Relaxed surfaces of Ni2GaS3 (Cc)

Miller indices refer to the conventional cell with roughly a = 6.2 Å, b = 10.6 Å, c = 6.2 Å, beta = 110.6°. A slab's termination, or an adsorbate's site, needn't be the most stable one. Unless it was free, the lattice is the bulk crystal's, which may come from another functional.

A (010) slab (4 Ga, 8 Ni and 12 S atoms), relaxed in PBEsol with the first 8 atoms held:
24
Lattice="6.2433 0 0 2.1339 5.9103 0 0 0 23.1768" pbc="T T F"
Ni 3.072 0.023 10.719
S 7.286 5.373 10.699
S 3.116 2.224 10.777
Ga 7.202 3.078 10.764
S 4.069 5.216 12.4
Ni 6.177 0.11 12.504
Ni 4.123 3.065 12.521
S 6.123 2.261 12.625
S 3.162 1.818 6.971
S 7.375 4.966 7.213
Ni 1.527 2.997 7.572
Ni 3.77 0.144 8.274
Ga 4.012 2.954 8.733
S 6.269 2.202 8.848
Ni 6.158 0.013 8.862
S 4.071 5.244 8.973
S 2.924 2.332 14.209
S 7.276 5.036 14.19
Ga 3.059 0.04 14.29
Ni 7.081 2.785 14.51
Ni 4.684 3.213 14.986
Ga 0.265 0.446 15.457
S 4.163 5.111 16.121
S 6.058 2.389 16.422

A (010) slab (4 Ga, 8 Ni and 12 S atoms), relaxed in PBEsol:
24
Lattice="6.2433 0 0 2.1339 5.9103 0 0 0 23.0173" pbc="T T F"
S 3.01 2.204 6.849
S 7.119 5.206 6.838
Ga 1.295 3.243 7.801
Ni 3.578 0.46 7.956
Ni 8.159 5.874 8.646
Ni 3.893 2.957 8.722
S 4.023 5.183 8.661
S 5.94 2.137 8.978
Ga 3.023 0.123 10.523
Ni 7.252 2.971 10.487
S 7.324 5.17 10.565
S 3.097 2.428 10.701
S 6.219 2.428 12.316
Ga 6.144 0.123 12.495
Ni 4.131 2.971 12.531
S 4.203 5.17 12.453
S 2.819 2.137 14.04
Ni 7.015 2.957 14.296
S 7.145 5.183 14.356
Ni 5.037 5.874 14.371
Ni 0.456 0.46 15.061
Ga 4.417 3.243 15.217
S 6.132 2.204 16.169
S 3.997 5.206 16.179

A (001) slab (4 Ga, 8 Ni and 12 S atoms), relaxed in PBEsol with the first 12 atoms held:
24
Lattice="6.2559 0 0 -3.1 5.4338 0 0 0 23.614" pbc="T T F"
S -0.861 4.129 9.926
S 5.393 0.288 9.963
S 2.412 2.223 10.046
Ni 3.351 0.367 10.707
Ga 0.179 2.212 10.663
Ni 3.409 4.055 10.752
S 3.48 0.382 12.862
S 3.302 3.91 12.899
S 0.203 2.28 12.982
Ga 1.3 0.335 13.599
Ni 4.382 2.176 13.643
Ni 1.3 4.054 13.688
S 1.226 0.339 7.079
S 4.535 2.229 7.057
S 1.255 4.137 7.059
Ga 2.333 2.236 7.689
Ni 5.451 0.43 7.792
Ni -0.785 4.029 7.759
Ni 2.285 2.265 15.241
Ni -0.844 3.931 15.251
Ga 5.23 0.354 15.407
S 1.276 0.391 15.911
S 4.253 2.319 16.007
S 1.117 3.853 16.043

A (101) slab (12 Ga, 24 Ni and 36 S atoms), relaxed in PBEsol with the first 24 atoms held:
72
Lattice="10.2523 0 0 0 10.8194 0 0 0 23.1466" pbc="T T F"
S 9.051 0.891 10.589
S 3.925 4.519 10.589
Ga 10.235 6.366 10.616
Ga 5.109 9.863 10.616
Ni 0.01 2.697 10.651
Ni 5.136 2.713 10.651
Ni 5.099 6.321 10.731
S 3.756 8.002 10.662
S 8.882 8.227 10.662
Ni 10.225 9.908 10.731
S 3.828 0.969 10.758
S 8.954 4.44 10.758
Ga 7.659 0.956 12.415
Ga 2.533 4.454 12.415
S 6.476 6.301 12.389
S 1.35 9.928 12.389
Ni 2.523 0.911 12.53
S 1.181 2.592 12.462
S 6.307 2.818 12.462
Ni 7.65 4.498 12.53
Ni 2.56 8.123 12.45
Ni 7.687 8.106 12.45
S 1.253 6.379 12.557
S 6.379 9.85 12.557
S 8.971 0.974 6.816
S 3.845 4.436 6.816
S 9.018 7.942 6.797
S 3.892 8.287 6.797
S 4.124 1.084 7.125
S 9.25 4.326 7.125
Ga 4.56 6.352 7.719
Ga 9.686 9.877 7.719
Ni 9.87 6.244 7.756
Ni 4.744 9.985 7.756
Ni 9.718 2.448 8.202
Ni 4.592 2.962 8.202
Ni 7.885 0.831 8.747
Ni 2.759 4.579 8.747
Ni 2.801 8.074 8.691
Ni 7.927 8.155 8.691
Ga 2.595 0.935 8.769
Ga 7.722 4.474 8.769
S 1.46 6.331 8.802
S 6.586 9.898 8.802
S 6.506 2.512 8.997
S 1.38 2.898 8.997
S 6.486 6.436 8.974
S 1.36 9.793 8.974
S 4.113 0.951 14.119
S 9.239 4.459 14.119
S 8.987 7.895 14.169
S 3.861 8.334 14.169
Ga 5.044 6.377 14.256
Ga 10.171 9.852 14.256
S 8.885 0.989 14.384
Ni 0.183 2.605 14.406
Ni 5.309 2.804 14.406
S 3.759 4.421 14.384
Ni 0.141 6.277 14.463
Ni 5.267 9.952 14.463
Ni 1.919 7.981 14.952
Ni 7.046 8.248 14.952
Ga 2.159 0.947 15.252
Ni 6.804 0.916 15.271
Ni 1.678 4.494 15.271
Ga 7.285 4.462 15.252
S 6.436 6.397 16.066
S 1.31 9.832 16.066
S 1.413 6.358 16.185
S 6.539 9.871 16.185
S 1.282 2.678 16.324
S 6.408 2.731 16.324

A (13-3) slab (12 Ga, 24 Ni and 36 S atoms), relaxed in PBEsol with the first 24 atoms held:
72
Lattice="10.8221 0 0 -3.6586 10.2334 0 0 0 23.1818" pbc="T T F"
Ni 4.336 1.039 10.645
S 2.517 2.278 10.595
S 1.162 5.833 10.641
S 8.606 0.669 10.663
Ni 9.071 2.8 10.669
S 7.234 3.926 10.672
Ga 3.051 4.529 10.728
Ga 7.798 6.157 10.674
S 5.974 7.554 10.651
Ni 1.822 7.906 10.661
Ni 6.708 9.581 10.655
S 0.106 9.202 10.784
S 5.404 1.562 12.443
Ni 4.919 7.001 12.448
S 3.1 8.24 12.397
Ga 7.293 0.257 12.531
Ga 1.217 1.886 12.477
S -0.606 3.283 12.454
Ni 6.064 3.634 12.463
Ni 0.128 5.309 12.457
S -1.633 6.631 12.465
Ni -1.168 8.763 12.471
S -3.005 9.888 12.474
S 4.348 4.931 12.587
S 2.441 2.224 6.75
S 7.266 4.09 6.76
S 1.133 5.892 6.752
S 8.596 0.612 7.038
S 6.376 7.596 7.134
S 0.391 9.365 7.21
Ga 2.5 4.313 7.586
Ga 8.659 2.737 7.829
Ni 7.211 5.891 7.93
Ni 3.673 1.094 8.144
Ni 1.242 7.578 8.112
Ni 6.145 9.355 8.19
Ni 1.443 2.106 8.698
Ni 6.363 3.616 8.701
Ni 0.3 5.344 8.709
Ni 4.999 7.083 8.711
Ga 7.254 0.11 8.796
S 4.383 4.92 8.84
S -1.693 6.513 8.762
Ga -1.103 8.792 8.837
S 3.126 8.129 8.929
S 0.747 0.004 8.963
S 5.552 1.635 8.965
S -0.345 3.307 9.062
S 6.12 7.649 14.144
S 7.458 3.969 14.161
S 1.407 5.63 14.159
S 0.084 9.346 14.16
S 2.598 2.364 14.278
S 8.653 0.706 14.374
Ni 4.516 1.128 14.402
Ni 9.4 2.764 14.412
Ni 3.235 4.503 14.426
Ga 7.939 6.241 14.385
Ga 1.877 7.9 14.368
Ni 6.819 9.741 14.399
Ni 4.441 6.606 14.908
Ni -0.42 5.021 15.036
Ni -1.764 8.738 14.994
Ga 5.63 3.401 15.396
Ni 3.256 10.21 15.37
Ga 0.744 1.748 15.568
S -1.311 6.795 15.923
S 3.389 8.204 16.013
S 5.591 1.356 16.298
S 4.326 4.955 16.303
S -0.603 3.338 16.384
S -2.985 9.888 16.361

A (13-1) slab (8 Ga, 16 Ni and 24 S atoms), relaxed in PBEsol with the first 24 atoms held:
48
Lattice="7.1986 0 0 1.7469 9.4014 0 0 0 23.6756" pbc="T T F"
S 3.552 5.686 9.948
S 8.764 8.931 9.94
S 1.675 2.466 9.953
S 6.982 5.809 9.957
S 5.274 2.596 10.137
S 5.334 8.897 10.059
Ni 3.471 1.568 10.733
Ni 7.07 1.559 10.719
Ga 1.619 4.644 10.697
Ni 5.334 4.662 10.739
Ga 3.401 7.84 10.786
Ni 7.116 7.807 10.755
S 7.186 1.493 12.897
S 3.418 1.617 12.906
S 5.2 4.738 12.889
S 7.056 7.675 12.903
S 1.77 4.705 13.008
S 3.457 7.805 13.087
Ga 5.254 0.451 13.647
Ni 1.769 0.47 13.689
Ni 3.551 3.615 13.705
Ga 7.036 3.648 13.736
Ni 1.654 6.777 13.682
Ni 5.253 6.768 13.669
S 5.351 0.534 6.957
S 5.26 6.73 6.974
S 1.573 0.536 7.055
S 3.347 3.724 7.093
S 7.185 3.747 7.126
S 1.671 6.754 7.28
Ga 5.218 8.882 7.705
Ni 1.675 2.557 7.796
Ga 5.264 2.679 7.78
Ni 3.472 5.798 7.765
Ni 7.051 5.806 7.783
Ni 8.826 8.791 7.774
Ni 2.373 2.197 15.326
Ni 2.002 8.606 15.266
Ga 3.667 5.597 15.423
Ni 6.11 2.788 15.847
Ni 7.272 5.104 15.809
S 2.017 0.197 15.872
S 5.806 0.579 15.87
S 4.065 3.39 15.912
S 5.675 6.602 15.855
S 1.701 6.57 16.009
S 0.85 3.265 16.384
Ga 5.701 8.761 17.144

A (100) slab (16 Ga, 32 Ni and 48 S atoms), relaxed in PBEsol with the first 48 atoms held:
96
Lattice="12.4866 0 0 6.2433 10.8194 0 0 0 23.6998" pbc="T T F"
Ga 4.297 0.956 9.945
Ga 10.54 0.956 9.945
Ga 7.419 9.863 9.945
Ga 13.662 9.863 9.945
Ni 7.376 2.713 9.958
Ni 13.62 2.713 9.958
Ni 4.239 4.498 10.045
Ni 10.482 4.498 10.045
Ni 7.36 6.321 10.045
Ni 13.604 6.321 10.045
Ni 10.498 8.106 9.958
Ni 16.741 8.106 9.958
S 8.401 4.519 10.606
S 14.644 4.519 10.606
S 5.279 6.301 10.606
S 11.523 6.301 10.606
S 2.14 0.969 10.799
S 8.383 0.969 10.799
S 5.376 2.818 10.763
S 11.619 2.818 10.763
S 8.497 8.002 10.763
S 14.741 8.002 10.763
S 11.505 9.85 10.799
S 17.748 9.85 10.799
Ni 5.322 2.697 12.913
Ni 11.565 2.697 12.913
Ga 8.485 4.454 12.9
Ga 14.729 4.454 12.9
Ga 5.364 6.366 12.9
Ga 11.607 6.366 12.9
Ni 8.443 8.123 12.913
Ni 14.687 8.123 12.913
Ni 2.184 0.911 13
Ni 8.427 0.911 13
Ni 11.549 9.908 13
Ni 17.792 9.908 13
S 6.346 0.891 13.561
S 12.59 0.891 13.561
S 9.468 9.928 13.561
S 15.711 9.928 13.561
S 3.321 2.592 13.718
S 9.564 2.592 13.718
S 6.442 8.227 13.718
S 12.686 8.227 13.718
S 6.328 4.44 13.755
S 12.572 4.44 13.755
S 9.45 6.379 13.755
S 15.693 6.379 13.755
S 10.615 1.307 6.797
S 10.416 8.066 7.536
S 4.014 1.186 7.575
S 4.071 4.652 7.608
S 7.266 6.261 7.607
S 13.941 10.026 7.631
S 13.559 2.615 7.702
S 10.309 4.315 7.678
S 13.406 6.646 7.684
S 16.87 8.508 7.718
S 7.492 9.896 7.691
Ni 12.348 0.85 7.826
S 7.178 2.291 7.761
Ni 5.987 0.465 7.88
Ni 9.71 10.004 7.942
Ni 16.102 10.536 7.882
Ni 12.423 8.574 7.959
Ni 9.368 2.373 8.085
Ga 6.247 4.343 8.406
Ga 15.629 6.628 8.361
Ni 6.34 8.03 8.415
Ni 3.06 2.946 8.459
Ga 12.507 4.552 8.454
Ga 9.389 6.266 8.527
Ga 6.481 0.931 15.913
Ga 12.723 0.933 15.911
Ni 3.367 2.758 15.885
Ni 9.607 2.756 15.886
Ni 6.211 4.418 15.947
Ni 12.456 4.421 15.949
Ni 9.332 6.4 15.945
Ni 15.577 6.403 15.949
Ni 6.49 8.062 15.885
Ni 12.727 8.062 15.884
Ga 9.601 9.885 15.912
Ga 15.847 9.887 15.913
S 4.156 4.631 16.378
S 10.4 4.629 16.376
S 7.278 6.189 16.381
S 13.522 6.192 16.384
S 7.545 2.825 16.588
S 13.79 2.826 16.586
S 10.667 7.992 16.59
S 16.914 7.994 16.586
S 4.344 0.957 16.726
S 10.588 0.96 16.73
S 7.466 9.861 16.73
S 13.711 9.859 16.727
